Relaxed structures from a DFT study of TaN (Fm-3m); in shear on (111) along [11-2]

They can include metastable forms, forms that only their symmetry keeps from distorting, and reference structures, such as a clean host or a free molecule. Many lattices were held, and may come from another functional.

The crystal (TaN), relaxed in r2SCAN with its shear strain held at 1.4% and its other strains free:
{"group": "C2/m", "cell": {"a": 5.365, "b": 3.088, "c": 3.136, "beta": 125.16}, "sites": [["N", "2d", 0, 0.5, 0.5], ["Ta", "2a", 0, 0, 0]]}

The crystal (TaN), relaxed in r2SCAN with its shear strain held at 3.5% and its other strains free:
{"group": "C2/m", "cell": {"a": 5.337, "b": 3.059, "c": 3.178, "beta": 125.04}, "sites": [["N", "2d", 0, 0.5, 0.5], ["Ta", "2a", 0, 0, 0]]}

The crystal (TaN), relaxed in r2SCAN with its shear strain held at 7% and its other strains free:
{"group": "C2/m", "cell": {"a": 5.311, "b": 3.011, "c": 3.256, "beta": 125.18}, "sites": [["N", "2d", 0, 0.5, 0.5], ["Ta", "2a", 0, 0, 0]]}

The crystal (TaN), relaxed in r2SCAN with its shear strain held at 10.5% and its other strains free:
{"group": "C2/m", "cell": {"a": 5.342, "b": 2.946, "c": 3.352, "beta": 126.05}, "sites": [["N", "2d", 0, 0.5, 0.5], ["Ta", "2a", 0, 0, 0]]}

The crystal (TaN), relaxed in r2SCAN with its shear strain held at 9.63% and its other strains free:
{"group": "C2/m", "cell": {"a": 5.322, "b": 2.969, "c": 3.323, "beta": 125.72}, "sites": [["N", "2d", 0, 0.5, 0.5], ["Ta", "2a", 0, 0, 0]]}

The crystal (TaN), relaxed in r2SCAN with its shear strain held at 8.75% and its other strains free:
{"group": "C2/m", "cell": {"a": 5.314, "b": 2.985, "c": 3.299, "beta": 125.51}, "sites": [["N", "2d", 0, 0.5, 0.5], ["Ta", "2a", 0, 0, 0]]}

The crystal (TaN), relaxed in PBEsol with its shear strain held at 1.4% and its other strains free:
{"group": "C2/m", "cell": {"a": 5.342, "b": 3.076, "c": 3.122, "beta": 125.18}, "sites": [["N", "2d", 0, 0.5, 0.5], ["Ta", "2a", 0, 0, 0]]}

The crystal (TaN), relaxed in PBEsol with its shear strain held at 3.5% and its other strains free:
{"group": "C2/m", "cell": {"a": 5.315, "b": 3.049, "c": 3.164, "beta": 125.1}, "sites": [["N", "2d", 0, 0.5, 0.5], ["Ta", "2a", 0, 0, 0]]}

The crystal (TaN), relaxed in PBEsol with its shear strain held at 7% and its other strains free:
{"group": "C2/m", "cell": {"a": 5.291, "b": 3.003, "c": 3.241, "beta": 125.33}, "sites": [["N", "2d", 0, 0.5, 0.5], ["Ta", "2a", 0, 0, 0]]}

The crystal (TaN), relaxed in PBEsol with its shear strain held at 10.5% and its other strains free:
{"group": "C2/m", "cell": {"a": 5.303, "b": 2.948, "c": 3.329, "beta": 126.01}, "sites": [["N", "2d", 0, 0.5, 0.5], ["Ta", "2a", 0, 0, 0]]}

The crystal (TaN), relaxed in PBEsol with its shear strain held at 8.75% and its other strains free:
{"group": "C2/m", "cell": {"a": 5.289, "b": 2.98, "c": 3.282, "beta": 125.62}, "sites": [["N", "2d", 0, 0.5, 0.5], ["Ta", "2a", 0, 0, 0]]}

The crystal (TaN), relaxed in PBEsol with its shear strain held at 14% and its other strains free:
{"group": "C2/m", "cell": {"a": 5.42, "b": 2.861, "c": 3.449, "beta": 127.93}, "sites": [["N", "2d", 0, 0.5, 0.5], ["Ta", "2a", 0, 0, 0]]}

The crystal (TaN), relaxed in PBEsol with its shear strain held at 9.63% and its other strains free:
{"group": "C2/m", "cell": {"a": 5.293, "b": 2.966, "c": 3.304, "beta": 125.8}, "sites": [["N", "2d", 0, 0.5, 0.5], ["Ta", "2a", 0, 0, 0]]}

The crystal (TaN), relaxed in RPBE with its shear strain held at 1.4% and its other strains free:
{"group": "C2/m", "cell": {"a": 5.417, "b": 3.119, "c": 3.166, "beta": 125.18}, "sites": [["N", "2d", 0, 0.5, 0.5], ["Ta", "2a", 0, 0, 0]]}

The crystal (TaN), relaxed in RPBE with its shear strain held at 3.5% and its other strains free:
{"group": "C2/m", "cell": {"a": 5.39, "b": 3.092, "c": 3.209, "beta": 125.1}, "sites": [["N", "2d", 0, 0.5, 0.5], ["Ta", "2a", 0, 0, 0]]}

The crystal (TaN), relaxed in RPBE with its shear strain held at 7% and its other strains free:
{"group": "C2/m", "cell": {"a": 5.365, "b": 3.045, "c": 3.286, "beta": 125.32}, "sites": [["N", "2d", 0, 0.5, 0.5], ["Ta", "2a", 0, 0, 0]]}

The crystal (TaN), relaxed in RPBE with its shear strain held at 10.5% and its other strains free:
{"group": "C2/m", "cell": {"a": 5.381, "b": 2.99, "c": 3.377, "beta": 126.06}, "sites": [["N", "2d", 0, 0.5, 0.5], ["Ta", "2a", 0, 0, 0]]}

The crystal (TaN), relaxed in RPBE with its shear strain held at 8.75% and its other strains free:
{"group": "C2/m", "cell": {"a": 5.366, "b": 3.022, "c": 3.329, "beta": 125.64}, "sites": [["N", "2d", 0, 0.5, 0.5], ["Ta", "2a", 0, 0, 0]]}

The crystal (TaN), relaxed in RPBE with its shear strain held at 14% and its other strains free:
{"group": "C2/m", "cell": {"a": 5.511, "b": 2.901, "c": 3.502, "beta": 128.12}, "sites": [["N", "2d", 0, 0.5, 0.5], ["Ta", "2a", 0, 0, 0]]}

The crystal (TaN), relaxed in RPBE with its shear strain held at 9.59% and its other strains free:
{"group": "C2/m", "cell": {"a": 5.37, "b": 3.009, "c": 3.351, "beta": 125.81}, "sites": [["N", "2d", 0, 0.5, 0.5], ["Ta", "2a", 0, 0, 0]]}
